Relaxed point defects in TiLi2N2 (P-3m1)

Each is one defect in a periodic cell, named by the atoms that it adds and removes. Nearby atoms may have rearranged, and its site needn't be the most stable one. Unless it was free, the lattice is the bulk crystal's, which may come from another functional.

One N vacancy (Li48N47Ti24), relaxed in r2SCAN+D4:
119
Lattice="-9.171 -5.2949 0 9.171 -5.2949 0 0 0 10.6769" pbc="T T T"
Ti -3.111 -5.252 0
Ti 3.111 -5.252 0
Ti -1.539 -2.716 0
Ti 1.539 -2.716 0
Ti -4.521 -2.622 0
Ti 4.521 -2.622 0
Ti -6.16 -5.268 0.077
Ti 0 -5.348 0.077
Ti 6.16 -5.268 0.077
N -3.025 -8.823 1.148
N 3.025 -8.823 1.148
N -7.66 -6.151 1.148
N -1.514 -6.206 1.148
N 1.514 -6.206 1.148
N 7.66 -6.151 1.148
N -4.6 -6.169 1.16
N 4.6 -6.169 1.16
N -3.057 -3.53 1.156
N 0 -3.547 1.16
N 3.057 -3.53 1.156
Li -1.505 -9.694 2.009
Li 1.505 -9.694 2.009
Li -3.056 -7.061 1.989
Li 0 -7.087 2.009
Li 3.056 -7.061 1.989
Li -4.604 -4.396 2.014
Li -1.533 -4.437 2.014
Li 1.533 -4.437 2.014
Li 4.604 -4.396 2.014
Li -3.033 -1.757 2.014
Li 0 -1.763 1.989
Li 3.033 -1.757 2.014
Li -3.042 -8.815 3.379
Li 3.042 -8.815 3.379
Li -4.588 -6.176 3.364
Li -1.529 -6.195 3.379
Li 1.529 -6.195 3.379
Li 4.588 -6.176 3.364
Li -3.057 -3.53 3.374
Li 0 -3.533 3.364
Li 3.057 -3.53 3.374
Li -1.513 -0.875 3.379
Li 1.513 -0.875 3.379
Li 0 -8.825 3.509
N -3.062 -7.057 4.217
N 0 -7.055 4.222
N 3.062 -7.057 4.217
N -7.638 -4.415 4.222
N -4.588 -4.41 4.208
N -1.529 -4.416 4.208
N 1.529 -4.416 4.208
N 4.588 -4.41 4.208
N 7.638 -4.415 4.222
N -3.054 -1.764 4.208
N 0 -1.771 4.217
N 3.054 -1.764 4.208
Ti -4.593 -7.931 5.344
Ti 4.593 -7.931 5.344
Ti -6.127 -5.287 5.344
Ti -3.071 -5.295 5.344
Ti 0 -5.31 5.344
Ti 3.071 -5.295 5.344
Ti 6.127 -5.287 5.344
Ti -1.522 -2.66 5.344
Ti 1.522 -2.66 5.344
Ti -1.54 -7.936 5.387
Ti 1.54 -7.936 5.387
Ti 0 -0.014 5.387
N -3.053 -8.824 6.503
N 0 -8.825 6.507
N 3.053 -8.824 6.503
N -7.645 -6.175 6.503
N -4.585 -6.177 6.491
N -1.527 -6.181 6.503
N 1.527 -6.181 6.503
N 4.585 -6.177 6.491
N 7.645 -6.175 6.503
N -3.057 -3.53 6.487
N 0 -3.53 6.491
N 3.057 -3.53 6.487
Li -1.518 -9.701 7.343
Li 1.518 -9.701 7.343
Li -3.063 -7.056 7.338
Li 0 -7.072 7.343
Li 3.063 -7.056 7.338
Li -4.578 -4.415 7.311
Li -1.53 -4.404 7.311
Li 1.53 -4.404 7.311
Li 4.578 -4.415 7.311
Li -3.063 -1.771 7.311
Li 0 -1.772 7.338
Li 3.063 -1.771 7.311
Li 0 -8.825 8.746
Li -7.597 -6.188 8.682
Li -4.609 -6.164 8.7
Li 4.609 -6.164 8.7
Li 7.597 -6.188 8.682
Li -1.515 -6.132 8.682
Li 1.515 -6.132 8.682
Li -6.082 -3.564 8.682
Li 0 -3.557 8.7
Li 6.082 -3.564 8.682
Li -3.057 -3.53 8.671
Li 3.057 -3.53 8.671
N -3.056 -7.061 9.527
N 3.056 -7.061 9.527
N -4.561 -4.411 9.549
N -1.542 -4.392 9.549
N 1.542 -4.392 9.549
N 4.561 -4.411 9.549
N -3.068 -1.787 9.549
N 0 -1.764 9.527
N 3.068 -1.787 9.549
N -1.516 -9.7 9.578
N 1.516 -9.7 9.578
N 0 -7.074 9.578
Ti -1.655 -7.869 10.586
Ti 1.655 -7.869 10.586
Ti 0 -0.146 10.586
